Relaxed crystal structures

InGaP2 (P-4m2), relaxed in r2SCANh:
{"group": "P-4m2", "cell": {"a": 3.994, "c": 5.706}, "sites": [["In", "1a", 0, 0, 0], ["Ga", "1c", 0.5, 0.5, 0.5], ["P", "2g", 0, 0.5, 0.2711]]}

In7Ga8SbP16 (I-42m), relaxed in r2SCANh:
{"group": "I-42m", "cell": {"a": 11.32, "c": 11.532}, "sites": [["Sb", "2a", 0, 0, 0], ["In", "2b", 0, 0, 0.5], ["In", "4c", 0, 0.5, 0], ["In", "8i", 0.2495, 0.2495, -0.0002], ["Ga", "16j", 0.2521, -0.0001, 0.2537], ["P", "8i", 0.1306, 0.1306, 0.1455], ["P", "8i", 0.3747, 0.3747, 0.1341], ["P", "16j", 0.6259, 0.1231, 0.1344]]}

In7Ga8SbP16 (C2), no spin, relaxed in r2SCANh:
{"group": "I2", "cell": {"a": 11.418, "b": 11.111, "c": 11.565, "beta": 87.75}, "sites": [["Sb", "2a", 0, 0.0292, 0], ["In", "2b", 0, 0.005, 0.5], ["In", "2a", 0, 0.4988, 0], ["In", "2b", 0.5, 0.0074, 0], ["In", "4c", 0.2495, 0.248, 0.0034], ["In", "4c", 0.2478, 0.7585, 0.0029], ["Ga", "4c", 0.2609, 0, 0.262], ["Ga", "4c", 0.7485, 0.0018, 0.2521], ["Ga", "4c", 0.0022, 0.2479, 0.2537], ["Ga", "4c", 0.0024, 0.7545, 0.2486], ["P", "4c", 0.1415, 0.1212, 0.1554], ["P", "4c", 0.8804, 0.8814, 0.1315], ["P", "4c", 0.3745, 0.3746, 0.1333], ["P", "4c", 0.629, 0.6262, 0.1326], ["P", "4c", 0.6251, 0.1264, 0.1383], ["P", "4c", 0.1192, 0.6259, 0.1293], ["P", "4c", 0.3777, 0.8767, 0.1358], ["P", "4c", 0.8759, 0.3679, 0.1353]]}

In12Ga11Ge2P23 (Pmm2), relaxed in r2SCANh:
{"group": "Pmm2", "cell": {"a": 8.009, "b": 12.014, "c": 11.426}, "sites": [["Ge", "1a", 0, 0, -0.002], ["Ga", "1c", 0.5, 0, 0.0039], ["Ga", "2g", 0, 0.3336, -0.0007], ["Ga", "2h", 0.5, 0.3344, -0.0007], ["Ga", "1a", 0, 0, 0.5009], ["Ga", "1c", 0.5, 0, 0.5034], ["Ga", "2g", 0, 0.3352, 0.4984], ["Ga", "2h", 0.5, 0.3321, 0.4989], ["In", "4i", 0.2511, 0.1645, 0.2505], ["In", "2f", 0.2506, 0.5, 0.2509], ["In", "4i", 0.2487, 0.1708, 0.7488], ["In", "2f", 0.2514, 0.5, 0.7486], ["P", "2g", 0, 0.1626, 0.1134], ["P", "2h", 0.5, 0.1669, 0.1142], ["P", "1b", 0, 0.5, 0.1158], ["P", "1d", 0.5, 0.5, 0.1149], ["P", "2g", 0, 0.1676, 0.6133], ["P", "2h", 0.5, 0.1653, 0.6152], ["P", "1b", 0, 0.5, 0.6146], ["Ge", "1d", 0.5, 0.5, 0.6124], ["P", "2e", 0.2508, 0, 0.3875], ["P", "4i", 0.2487, 0.3311, 0.3828], ["P", "2e", 0.2482, 0, 0.8838], ["P", "4i", 0.2483, 0.334, 0.8873]]}

In12Ga11Ge2P23 (Amm2), no spin, relaxed in r2SCANh:
{"group": "Amm2", "cell": {"a": 12.008, "b": 16.013, "c": 11.433}, "sites": [["Ge", "2a", 0, 0, -0.0005], ["Ga", "2a", 0, 0, 0.499], ["Ga", "4c", 0.3349, 0, 0.0034], ["Ga", "4c", 0.3333, 0, 0.5012], ["Ga", "4d", 0, 0.2514, -0.0023], ["Ga", "8f", 0.3336, 0.2515, -0.0002], ["In", "8f", 0.1695, 0.1229, 0.25], ["In", "8f", 0.1658, 0.1274, 0.7507], ["In", "4e", 0.5, 0.1247, 0.2499], ["In", "4e", 0.5, 0.1251, 0.7505], ["P", "4d", 0, 0.1236, 0.1136], ["P", "4d", 0, 0.1252, 0.6151], ["P", "8f", 0.3333, 0.1266, 0.1125], ["P", "8f", 0.3317, 0.1249, 0.6173], ["Ge", "2b", 0.5, 0, 0.3861], ["P", "2b", 0.5, 0, 0.8855], ["P", "4c", 0.1656, 0, 0.3877], ["P", "4c", 0.1648, 0, 0.8859], ["P", "4e", 0.5, 0.2507, 0.3853], ["P", "8f", 0.1659, 0.2481, 0.3852]]}

In12Ga11Sn2P23 (Pmm2), relaxed in r2SCANh:
{"group": "Pmm2", "cell": {"a": 8.061, "b": 12.1, "c": 11.493}, "sites": [["Sn", "1a", 0, 0, -0.0054], ["Ga", "1c", 0.5, 0, 0.0016], ["Ga", "2g", 0, 0.3335, 0.0035], ["Ga", "2h", 0.5, 0.3338, 0.0004], ["Ga", "1a", 0, 0, 0.5009], ["Ga", "1c", 0.5, 0, 0.5033], ["Ga", "2g", 0, 0.3351, 0.4987], ["Ga", "2h", 0.5, 0.3263, 0.4928], ["In", "4i", 0.253, 0.1646, 0.2519], ["In", "2f", 0.2508, 0.5, 0.2505], ["In", "4i", 0.2512, 0.1735, 0.7458], ["In", "2f", 0.2405, 0.5, 0.7577], ["P", "2g", 0, 0.1695, 0.1205], ["P", "2h", 0.5, 0.1657, 0.1142], ["P", "1b", 0, 0.5, 0.1164], ["P", "1d", 0.5, 0.5, 0.1148], ["P", "2g", 0, 0.1678, 0.6132], ["P", "2h", 0.5, 0.1652, 0.6117], ["P", "1b", 0, 0.5, 0.6148], ["Sn", "1d", 0.5, 0.5, 0.6157], ["P", "2e", 0.251, 0, 0.3878], ["P", "4i", 0.2476, 0.331, 0.3814], ["P", "2e", 0.2624, 0, 0.8744], ["P", "4i", 0.2461, 0.3317, 0.8906]]}

In14Ga13Sn2P27 (Pm), relaxed in r2SCANh:
{"group": "Pm", "cell": {"a": 13.371, "b": 8.05, "c": 12.17, "beta": 96.12}, "sites": [["Sn", "1a", 0.0004, 0, -0.0017], ["Ga", "1a", 0.2865, 0, 0.1399], ["Ga", "1a", 0.5774, 0, 0.287], ["Ga", "1a", 0.8582, 0, 0.4296], ["Ga", "1a", 0.144, 0, 0.5717], ["Ga", "1a", 0.4267, 0, 0.7138], ["Ga", "1a", 0.7064, 0, 0.8587], ["Ga", "1b", 0.0037, 0.5, -0.0039], ["Ga", "1b", 0.2859, 0.5, 0.1427], ["Ga", "1b", 0.569, 0.5, 0.287], ["Ga", "1b", 0.8526, 0.5, 0.4261], ["Ga", "1b", 0.1324, 0.5, 0.5711], ["Ga", "1b", 0.4365, 0.5, 0.7231], ["Ga", "1b", 0.7164, 0.5, 0.8592], ["In", "2c", 0.2163, 0.2565, 0.8503], ["In", "2c", 0.4991, 0.2478, 0.0043], ["In", "2c", 0.7831, 0.2512, 0.1433], ["In", "2c", 0.0754, 0.251, 0.291], ["In", "2c", 0.3594, 0.2406, 0.4221], ["In", "2c", 0.6407, 0.2506, 0.572], ["In", "2c", 0.9258, 0.2517, 0.7122], ["P", "1a", 0.1837, 0, 0.965], ["P", "1a", 0.4636, 0, 0.121], ["P", "1a", 0.7517, 0, 0.2585], ["P", "1a", 0.0333, 0, 0.4028], ["P", "1a", 0.3181, 0, 0.5442], ["P", "1a", 0.6019, 0, 0.6872], ["P", "1a", 0.8796, 0, 0.8235], ["P", "1b", 0.1775, 0.5, 0.9716], ["P", "1b", 0.4606, 0.5, 0.1174], ["P", "1b", 0.7435, 0.5, 0.2578], ["P", "1b", 0.0261, 0.5, 0.4006], ["Sn", "1b", 0.3185, 0.5, 0.5446], ["P", "1b", 0.6097, 0.5, 0.6916], ["P", "1b", 0.8909, 0.5, 0.8315], ["P", "2c", 0.1049, 0.2476, 0.6694], ["P", "2c", 0.3994, 0.248, 0.817], ["P", "2c", 0.6802, 0.251, 0.9568], ["P", "2c", 0.967, 0.2615, 0.1037], ["P", "2c", 0.2527, 0.2462, 0.236], ["P", "2c", 0.5416, 0.2461, 0.3824], ["P", "2c", 0.8221, 0.2501, 0.5256]]}

In18Ga17Sn2P35 (Pmm2), no spin, relaxed in r2SCANh:
{"group": "Pmm2", "cell": {"a": 8.032, "b": 12.063, "c": 17.199}, "sites": [["Sn", "1a", 0, 0, 0.0005], ["Ga", "1c", 0.5, 0, 0.0021], ["Ga", "2g", 0, 0.3331, 0.0025], ["Ga", "2h", 0.5, 0.334, -0.0004], ["Ga", "1a", 0, 0, 0.3313], ["Ga", "1c", 0.5, 0, 0.3353], ["Ga", "2g", 0, 0.334, 0.3334], ["Ga", "2h", 0.5, 0.334, 0.3351], ["Ga", "1a", 0, 0, 0.6654], ["Ga", "1c", 0.5, 0, 0.6659], ["Ga", "2g", 0, 0.335, 0.6656], ["Ga", "2h", 0.5, 0.3252, 0.6609], ["In", "4i", 0.257, 0.167, 0.1702], ["In", "2f", 0.2515, 0.5, 0.167], ["In", "4i", 0.2461, 0.1654, 0.4979], ["In", "2f", 0.2494, 0.5, 0.5008], ["In", "4i", 0.2509, 0.1725, 0.8304], ["In", "2f", 0.241, 0.5, 0.8379], ["P", "2g", 0, 0.1721, 0.0839], ["P", "2h", 0.5, 0.1671, 0.0763], ["P", "1b", 0, 0.5, 0.0781], ["P", "1d", 0.5, 0.5, 0.0762], ["P", "2g", 0, 0.165, 0.4062], ["P", "2h", 0.5, 0.1666, 0.4099], ["P", "1b", 0, 0.5, 0.4095], ["P", "1d", 0.5, 0.5, 0.4108], ["P", "2g", 0, 0.1671, 0.7418], ["P", "2h", 0.5, 0.1639, 0.7406], ["P", "1b", 0, 0.5, 0.743], ["Sn", "1d", 0.5, 0.5, 0.7424], ["P", "2e", 0.2528, 0, 0.2577], ["P", "4i", 0.2513, 0.3346, 0.2578], ["P", "2e", 0.2495, 0, 0.5891], ["P", "4i", 0.2466, 0.3299, 0.587], ["P", "2e", 0.2608, 0, 0.9183], ["P", "4i", 0.2458, 0.3316, 0.9268]]}

In13Ga14Sn2P27 (Pm), relaxed in r2SCANh:
{"group": "Pm", "cell": {"a": 13.33, "b": 8.042, "c": 12.123, "beta": 96.06}, "sites": [["Sn", "1a", -0.0002, 0, -0.0023], ["In", "1a", 0.2844, 0, 0.1376], ["In", "1a", 0.5781, 0, 0.286], ["In", "1a", 0.8586, 0, 0.4294], ["In", "1a", 0.1455, 0, 0.5696], ["In", "1a", 0.4279, 0, 0.7127], ["In", "1a", 0.7086, 0, 0.8595], ["In", "1b", 0.0038, 0.5, -0.0048], ["In", "1b", 0.2864, 0.5, 0.1436], ["In", "1b", 0.5714, 0.5, 0.2863], ["In", "1b", 0.8548, 0.5, 0.4278], ["In", "1b", 0.133, 0.5, 0.5699], ["In", "1b", 0.4321, 0.5, 0.7249], ["In", "1b", 0.7153, 0.5, 0.8583], ["Ga", "2c", 0.2135, 0.2537, 0.8521], ["Ga", "2c", 0.4984, 0.2477, 0.0036], ["Ga", "2c", 0.7851, 0.2496, 0.141], ["Ga", "2c", 0.0747, 0.2487, 0.2858], ["Ga", "2c", 0.3605, 0.2395, 0.4232], ["Ga", "2c", 0.6423, 0.251, 0.5721], ["Ga", "2c", 0.9279, 0.2499, 0.7147], ["P", "1a", 0.1792, 0, 0.9499], ["P", "1a", 0.4683, 0, 0.1025], ["P", "1a", 0.7582, 0, 0.2393], ["P", "1a", 0.0395, 0, 0.3827], ["P", "1a", 0.3264, 0, 0.5236], ["P", "1a", 0.6103, 0, 0.6697], ["P", "1a", 0.8912, 0, 0.8149], ["P", "1b", 0.1843, 0.5, 0.954], ["P", "1b", 0.4673, 0.5, 0.0993], ["P", "1b", 0.7533, 0.5, 0.2386], ["P", "1b", 0.0334, 0.5, 0.3775], ["Sn", "1b", 0.3247, 0.5, 0.5268], ["P", "1b", 0.6129, 0.5, 0.6727], ["P", "1b", 0.8962, 0.5, 0.8123], ["P", "2c", 0.1, 0.2474, 0.6859], ["P", "2c", 0.3906, 0.2454, 0.8349], ["P", "2c", 0.6739, 0.2513, 0.974], ["P", "2c", 0.9629, 0.2501, 0.1132], ["P", "2c", 0.2476, 0.2458, 0.2539], ["P", "2c", 0.5374, 0.2463, 0.3999], ["P", "2c", 0.8183, 0.2492, 0.5453]]}

In13Ga14Sn2P27 (P1), no spin, relaxed in r2SCANh:
{"group": "P1", "cell": {"a": 13.34, "b": 8.026, "c": 12.133, "alpha": 90, "beta": 96.06, "gamma": 90}, "sites": [["Sn", "1a", 0.0029, 0.0007, -0.0012], ["In", "1a", 0.2885, 0.0007, 0.1456], ["In", "1a", 0.5732, 0.9901, 0.2781], ["In", "1a", 0.856, 0.0004, 0.4296], ["In", "1a", 0.1418, -0.0027, 0.5722], ["In", "1a", 0.4295, 0.0019, 0.7098], ["In", "1a", 0.7124, -0.0029, 0.8622], ["In", "1a", 0.0039, 0.4993, -0.0044], ["In", "1a", 0.2888, 0.4998, 0.1438], ["In", "1a", 0.5757, 0.5091, 0.2778], ["In", "1a", 0.8565, 0.4996, 0.4305], ["In", "1a", 0.1408, 0.5032, 0.5707], ["In", "1a", 0.428, 0.4985, 0.7104], ["In", "1a", 0.7132, 0.5027, 0.8606], ["Ga", "1a", 0.217, 0.253, 0.8548], ["Ga", "1a", 0.499, 0.2504, -0.0007], ["Ga", "1a", 0.7831, 0.2482, 0.1424], ["Ga", "1a", 0.0705, 0.2486, 0.2846], ["Ga", "1a", 0.3479, 0.2507, 0.4279], ["Ga", "1a", 0.6502, 0.2505, 0.5813], ["Ga", "1a", 0.9335, 0.2527, 0.716], ["Ga", "1a", 0.2143, 0.7475, 0.854], ["Ga", "1a", 0.4964, 0.7498, -0.0071], ["Ga", "1a", 0.7902, 0.7514, 0.1421], ["Ga", "1a", 0.0753, 0.7518, 0.2875], ["Ga", "1a", 0.3596, 0.7499, 0.4289], ["Ga", "1a", 0.6417, 0.7497, 0.5717], ["Ga", "1a", 0.9272, 0.7475, 0.7154], ["P", "1a", 0.1833, 0.0007, 0.9553], ["P", "1a", 0.4665, -0.0041, 0.0921], ["P", "1a", 0.7567, -0.0038, 0.2395], ["P", "1a", 0.0377, 0.0001, 0.3839], ["P", "1a", 0.3206, -0.0018, 0.5261], ["P", "1a", 0.6136, -0.0023, 0.6747], ["P", "1a", 0.8956, 0.0008, 0.8153], ["P", "1a", 0.1849, 0.4999, 0.9551], ["P", "1a", 0.4677, 0.5043, 0.0929], ["P", "1a", 0.7595, 0.5034, 0.2388], ["P", "1a", 0.0373, 0.5004, 0.3816], ["P", "1a", 0.3199, 0.5025, 0.5262], ["P", "1a", 0.6119, 0.5026, 0.6746], ["P", "1a", 0.8946, 0.4994, 0.8137], ["P", "1a", 0.1066, 0.2505, 0.6876], ["P", "1a", 0.391, 0.2492, 0.8286], ["P", "1a", 0.6746, 0.2505, 0.9741], ["P", "1a", 0.9605, 0.2497, 0.1128], ["P", "1a", 0.2423, 0.2508, 0.2563], ["Sn", "1a", 0.5343, 0.2503, 0.4013], ["P", "1a", 0.8241, 0.2492, 0.5501], ["P", "1a", 0.1004, 0.75, 0.6885], ["P", "1a", 0.388, 0.7512, 0.8237], ["P", "1a", 0.6758, 0.7493, 0.9776], ["P", "1a", 0.9669, 0.7504, 0.1135], ["P", "1a", 0.2492, 0.7497, 0.2592], ["P", "1a", 0.5342, 0.7491, 0.4011], ["P", "1a", 0.8179, 0.7507, 0.5462]]}

In12Ga11Ge2P23 (Pm), relaxed in r2SCANh:
{"group": "Pm", "cell": {"a": 8.006, "b": 8.007, "c": 17.154, "beta": 90}, "sites": [["Ge", "1a", 0.0018, 0, -0.001], ["Ga", "1a", 0.4989, 0, -0.0044], ["Ga", "1b", 0.0012, 0.5, 0.0041], ["Ga", "1b", 0.4995, 0.5, 0.0007], ["Ga", "1a", 0.0018, 0, 0.3347], ["Ga", "1a", 0.4988, 0, 0.3339], ["Ga", "1b", -0.0003, 0.5, 0.3346], ["Ga", "1b", 0.5009, 0.5, 0.3326], ["Ga", "1a", -0.0024, 0, 0.6664], ["Ga", "1a", 0.5035, 0, 0.6669], ["Ga", "1b", -0.0003, 0.5, 0.6649], ["Ga", "1b", 0.5014, 0.5, 0.6663], ["In", "2c", 0.2481, 0.2514, 0.1694], ["In", "2c", 0.7524, 0.2485, 0.1664], ["In", "2c", 0.2512, 0.2518, 0.5002], ["In", "2c", 0.7497, 0.2518, 0.4995], ["In", "2c", 0.2525, 0.2488, 0.8311], ["In", "2c", 0.7485, 0.2496, 0.8328], ["P", "1a", 0.2483, 0, 0.0759], ["P", "1a", 0.7526, 0, 0.0729], ["P", "1b", 0.2513, 0.5, 0.0776], ["P", "1b", 0.7494, 0.5, 0.0764], ["P", "1a", 0.2509, 0, 0.4107], ["P", "1a", 0.7498, 0, 0.4098], ["Ge", "1b", 0.2515, 0.5, 0.409], ["P", "1b", 0.7493, 0.5, 0.4079], ["P", "1a", 0.2502, 0, 0.7421], ["P", "1a", 0.7509, 0, 0.7449], ["P", "1b", 0.2487, 0.5, 0.7429], ["P", "1b", 0.7523, 0.5, 0.7441], ["P", "2c", -0.0028, 0.2486, 0.2568], ["P", "2c", 0.5032, 0.2469, 0.2548], ["P", "2c", -0.0004, 0.2481, 0.591], ["P", "2c", 0.5014, 0.2484, 0.5919], ["P", "2c", 0.0018, 0.2491, 0.9237], ["P", "2c", 0.4991, 0.2521, 0.9232]]}

In11Ga12Ge2P23 (Pm), relaxed in r2SCANh:
{"group": "Pm", "cell": {"a": 7.991, "b": 7.991, "c": 17.047, "beta": 89.98}, "sites": [["Ge", "1a", 0.0018, 0, -0.0012], ["In", "1a", 0.4991, 0, -0.0035], ["In", "1b", 0.0014, 0.5, 0.0029], ["In", "1b", 0.4997, 0.5, 0.0006], ["In", "1a", 0.0019, 0, 0.3354], ["In", "1a", 0.4994, 0, 0.3334], ["In", "1b", 0.0009, 0.5, 0.3334], ["In", "1b", 0.4985, 0.5, 0.3273], ["In", "1a", -0.0025, 0, 0.6657], ["In", "1a", 0.5044, 0, 0.6674], ["In", "1b", 0.0003, 0.5, 0.6649], ["In", "1b", 0.5017, 0.5, 0.67], ["Ga", "2c", 0.2456, 0.2494, 0.166], ["Ga", "2c", 0.7552, 0.2471, 0.1636], ["Ga", "2c", 0.2529, 0.2512, 0.4995], ["Ga", "2c", 0.7489, 0.2533, 0.4996], ["Ga", "2c", 0.2509, 0.2461, 0.8337], ["Ga", "2c", 0.7508, 0.2469, 0.8353], ["P", "1a", 0.2374, 0, 0.0832], ["P", "1a", 0.7637, 0, 0.0807], ["P", "1b", 0.2512, 0.5, 0.0907], ["P", "1b", 0.7498, 0.5, 0.0896], ["P", "1a", 0.2523, 0, 0.4254], ["P", "1a", 0.7489, 0, 0.4242], ["Ge", "1b", 0.2538, 0.5, 0.4217], ["P", "1b", 0.7464, 0.5, 0.4207], ["P", "1a", 0.2496, 0, 0.7565], ["P", "1a", 0.7523, 0, 0.7595], ["P", "1b", 0.2451, 0.5, 0.7602], ["P", "1b", 0.7569, 0.5, 0.7613], ["P", "2c", -0.0023, 0.2479, 0.2419], ["P", "2c", 0.5029, 0.2428, 0.2368], ["P", "2c", -0.0002, 0.2488, 0.5763], ["P", "2c", 0.502, 0.2502, 0.5792], ["P", "2c", 0.002, 0.2381, 0.9158], ["P", "2c", 0.4997, 0.252, 0.9097]]}

In12Ga11Si2P23 (Pm), relaxed in r2SCAN:
{"group": "Pm", "cell": {"a": 8.004, "b": 8.007, "c": 17.161, "beta": 90}, "sites": [["Si", "1a", 0.0015, 0, -0.0009], ["Ga", "1a", 0.4991, 0, -0.0046], ["Ga", "1b", 0.0012, 0.5, 0.0044], ["Ga", "1b", 0.4997, 0.5, 0.0007], ["Ga", "1a", 0.002, 0, 0.3349], ["Ga", "1a", 0.4986, 0, 0.3335], ["Ga", "1b", 0.0018, 0.5, 0.3353], ["Ga", "1b", 0.4987, 0.5, 0.3321], ["Ga", "1a", -0.0018, 0, 0.6657], ["Ga", "1a", 0.503, 0, 0.6666], ["Ga", "1b", -0.0002, 0.5, 0.6651], ["Ga", "1b", 0.5014, 0.5, 0.6674], ["In", "2c", 0.2469, 0.2497, 0.1685], ["In", "2c", 0.7536, 0.2474, 0.166], ["In", "2c", 0.2518, 0.2547, 0.4992], ["In", "2c", 0.7493, 0.2525, 0.4995], ["In", "2c", 0.251, 0.2475, 0.832], ["In", "2c", 0.7502, 0.2481, 0.8334], ["P", "1a", 0.2416, 0, 0.0733], ["P", "1a", 0.7591, 0, 0.0708], ["P", "1b", 0.2515, 0.5, 0.0775], ["P", "1b", 0.7493, 0.5, 0.0764], ["P", "1a", 0.2513, 0, 0.411], ["P", "1a", 0.7493, 0, 0.4098], ["Si", "1b", 0.2522, 0.5, 0.4083], ["P", "1b", 0.7487, 0.5, 0.4071], ["P", "1a", 0.25, 0, 0.7419], ["P", "1a", 0.7512, 0, 0.7442], ["P", "1b", 0.2477, 0.5, 0.744], ["P", "1b", 0.7535, 0.5, 0.7451], ["P", "2c", -0.0024, 0.2488, 0.2573], ["P", "2c", 0.5028, 0.2463, 0.254], ["P", "2c", 0.0002, 0.2488, 0.5906], ["P", "2c", 0.5009, 0.2493, 0.5921], ["P", "2c", 0.0017, 0.2423, 0.9263], ["P", "2c", 0.4994, 0.2521, 0.9233]]}

In16Ga15Si2P31 (Pm), no spin, relaxed in r2SCANh:
{"group": "Pm", "cell": {"a": 7.991, "b": 7.99, "c": 22.842, "beta": 90}, "sites": [["Si", "1a", 0.0001, 0, 0.0002], ["Ga", "1a", 0.4999, 0, -0.0028], ["Ga", "1b", 0.0001, 0.5, 0.003], ["Ga", "1b", 0.4998, 0.5, 0.0002], ["Ga", "1a", 0.0011, 0, 0.2508], ["Ga", "1a", 0.4988, 0, 0.25], ["Ga", "1b", 0.0002, 0.5, 0.2514], ["Ga", "1b", 0.4997, 0.5, 0.2494], ["Ga", "1a", 0.0017, 0, 0.5002], ["Ga", "1a", 0.4981, 0, 0.5003], ["Ga", "1b", 0.0017, 0.5, 0.5008], ["Ga", "1b", 0.4984, 0.5, 0.5009], ["Ga", "1a", -0.0023, 0, 0.7497], ["Ga", "1a", 0.5023, 0, 0.7499], ["Ga", "1b", -0.0005, 0.5, 0.7491], ["Ga", "1b", 0.5006, 0.5, 0.7505], ["In", "2c", 0.2468, 0.251, 0.1254], ["In", "2c", 0.7531, 0.2508, 0.1257], ["In", "2c", 0.2505, 0.2497, 0.3764], ["In", "2c", 0.7494, 0.2474, 0.3747], ["In", "2c", 0.2502, 0.2541, 0.6245], ["In", "2c", 0.7497, 0.2521, 0.6247], ["In", "2c", 0.2507, 0.247, 0.8743], ["In", "2c", 0.7493, 0.2479, 0.875], ["P", "1a", 0.2413, 0, 0.0554], ["P", "1a", 0.7587, 0, 0.0554], ["P", "1b", 0.2511, 0.5, 0.0575], ["P", "1b", 0.7489, 0.5, 0.0576], ["P", "1a", 0.2506, 0, 0.3071], ["P", "1a", 0.7494, 0, 0.3053], ["P", "1b", 0.2513, 0.5, 0.307], ["P", "1b", 0.7486, 0.5, 0.3065], ["P", "1a", 0.25, 0, 0.5584], ["P", "1a", 0.7498, 0, 0.5575], ["Si", "1b", 0.25, 0.5, 0.557], ["P", "1b", 0.75, 0.5, 0.5562], ["P", "1a", 0.2497, 0, 0.807], ["P", "1a", 0.7503, 0, 0.8085], ["P", "1b", 0.2473, 0.5, 0.8089], ["P", "1b", 0.7528, 0.5, 0.8093], ["P", "2c", 0.0004, 0.2502, 0.1932], ["P", "2c", 0.4995, 0.2477, 0.1909], ["P", "2c", -0.0025, 0.2495, 0.4419], ["P", "2c", 0.5025, 0.2494, 0.4422], ["P", "2c", -0.0003, 0.2485, 0.6937], ["P", "2c", 0.5003, 0.2492, 0.6943], ["P", "2c", 0.0004, 0.2416, 0.9452], ["P", "2c", 0.4995, 0.2514, 0.943]]}

In16Ga15Si2P31 (Pm), relaxed in r2SCANh:
{"group": "Pm", "cell": {"a": 7.992, "b": 7.991, "c": 22.838, "beta": 90}, "sites": [["Si", "1a", 0.0002, 0, 0.0002], ["Ga", "1a", 0.4998, 0, -0.0027], ["Ga", "1b", 0, 0.5, 0.0028], ["Ga", "1b", 0.4999, 0.5, 0], ["Ga", "1a", 0.0003, 0, 0.2515], ["Ga", "1a", 0.4997, 0, 0.2507], ["Ga", "1b", 0.0012, 0.5, 0.2506], ["Ga", "1b", 0.4989, 0.5, 0.2485], ["Ga", "1a", 0.0018, 0, 0.5009], ["Ga", "1a", 0.4984, 0, 0.501], ["Ga", "1b", 0.0018, 0.5, 0.5], ["Ga", "1b", 0.4981, 0.5, 0.5002], ["Ga", "1a", -0.0005, 0, 0.7482], ["Ga", "1a", 0.5005, 0, 0.7484], ["Ga", "1b", -0.0023, 0.5, 0.7504], ["Ga", "1b", 0.5025, 0.5, 0.7519], ["In", "2c", 0.2469, 0.2503, 0.1254], ["In", "2c", 0.7532, 0.2506, 0.1256], ["In", "2c", 0.2506, 0.2508, 0.3764], ["In", "2c", 0.7494, 0.2532, 0.3746], ["In", "2c", 0.2503, 0.2472, 0.6245], ["In", "2c", 0.7497, 0.2492, 0.6246], ["In", "2c", 0.2507, 0.2466, 0.8743], ["In", "2c", 0.7492, 0.2457, 0.8749], ["P", "1a", 0.2413, 0, 0.0553], ["P", "1a", 0.7586, 0, 0.0553], ["P", "1b", 0.251, 0.5, 0.0575], ["P", "1b", 0.7489, 0.5, 0.0575], ["P", "1a", 0.2506, 0, 0.3075], ["P", "1a", 0.7494, 0, 0.3071], ["P", "1b", 0.2515, 0.5, 0.3065], ["P", "1b", 0.7487, 0.5, 0.3047], ["Si", "1a", 0.2503, 0, 0.5574], ["P", "1a", 0.7499, 0, 0.5565], ["P", "1b", 0.2499, 0.5, 0.558], ["P", "1b", 0.75, 0.5, 0.5571], ["P", "1a", 0.2497, 0, 0.8066], ["P", "1a", 0.7503, 0, 0.807], ["P", "1b", 0.2473, 0.5, 0.8092], ["P", "1b", 0.7529, 0.5, 0.8108], ["P", "2c", 0.0005, 0.2492, 0.1931], ["P", "2c", 0.4996, 0.2468, 0.1909], ["P", "2c", -0.0024, 0.2508, 0.4419], ["P", "2c", 0.5025, 0.2507, 0.4422], ["P", "2c", -0.0004, 0.2528, 0.6937], ["P", "2c", 0.5003, 0.2535, 0.6942], ["P", "2c", 0.0003, 0.2409, 0.9451], ["P", "2c", 0.4995, 0.2508, 0.943]]}

In16Ga15Si2P31 (Pm), relaxed in HSEsol:
{"group": "Pm", "cell": {"a": 7.947, "b": 7.95, "c": 22.679, "beta": 90}, "sites": [["Si", "1a", 0.0002, 0, 0.0002], ["Ga", "1a", 0.4997, 0, -0.0026], ["Ga", "1b", 0, 0.5, 0.0027], ["Ga", "1b", 0.5, 0.5, 0], ["Ga", "1a", 0.0004, 0, 0.2515], ["Ga", "1a", 0.4997, 0, 0.2507], ["Ga", "1b", 0.0013, 0.5, 0.2506], ["Ga", "1b", 0.4988, 0.5, 0.2484], ["Ga", "1a", 0.0015, 0, 0.5008], ["Ga", "1a", 0.4988, 0, 0.5009], ["Ga", "1b", 0.0017, 0.5, 0.5], ["Ga", "1b", 0.4983, 0.5, 0.5001], ["Ga", "1a", -0.0005, 0, 0.7482], ["Ga", "1a", 0.5005, 0, 0.7484], ["Ga", "1b", -0.0024, 0.5, 0.7505], ["Ga", "1b", 0.5026, 0.5, 0.752], ["In", "2c", 0.2468, 0.2503, 0.1252], ["In", "2c", 0.7532, 0.2505, 0.1255], ["In", "2c", 0.2507, 0.2508, 0.3763], ["In", "2c", 0.7495, 0.2533, 0.3745], ["In", "2c", 0.2504, 0.2477, 0.6246], ["In", "2c", 0.7497, 0.2491, 0.6246], ["In", "2c", 0.2506, 0.2466, 0.8743], ["In", "2c", 0.7494, 0.2456, 0.8749], ["P", "1a", 0.2417, 0, 0.0554], ["P", "1a", 0.7584, 0, 0.0555], ["P", "1b", 0.2511, 0.5, 0.0576], ["P", "1b", 0.7489, 0.5, 0.0576], ["P", "1a", 0.2507, 0, 0.3077], ["P", "1a", 0.7494, 0, 0.3072], ["P", "1b", 0.2515, 0.5, 0.3067], ["P", "1b", 0.7486, 0.5, 0.3047], ["Si", "1a", 0.2503, 0, 0.5575], ["P", "1a", 0.75, 0, 0.5566], ["P", "1b", 0.25, 0.5, 0.5582], ["P", "1b", 0.75, 0.5, 0.5573], ["P", "1a", 0.2497, 0, 0.8067], ["P", "1a", 0.7503, 0, 0.8071], ["P", "1b", 0.2473, 0.5, 0.8093], ["P", "1b", 0.753, 0.5, 0.811], ["P", "2c", 0.0006, 0.2492, 0.193], ["P", "2c", 0.4996, 0.2467, 0.1907], ["P", "2c", -0.0025, 0.2508, 0.4417], ["P", "2c", 0.5027, 0.2507, 0.4421], ["P", "2c", -0.0004, 0.2528, 0.6935], ["P", "2c", 0.5004, 0.2537, 0.6941], ["P", "2c", 0.0004, 0.2412, 0.945], ["P", "2c", 0.4996, 0.2508, 0.9428]]}
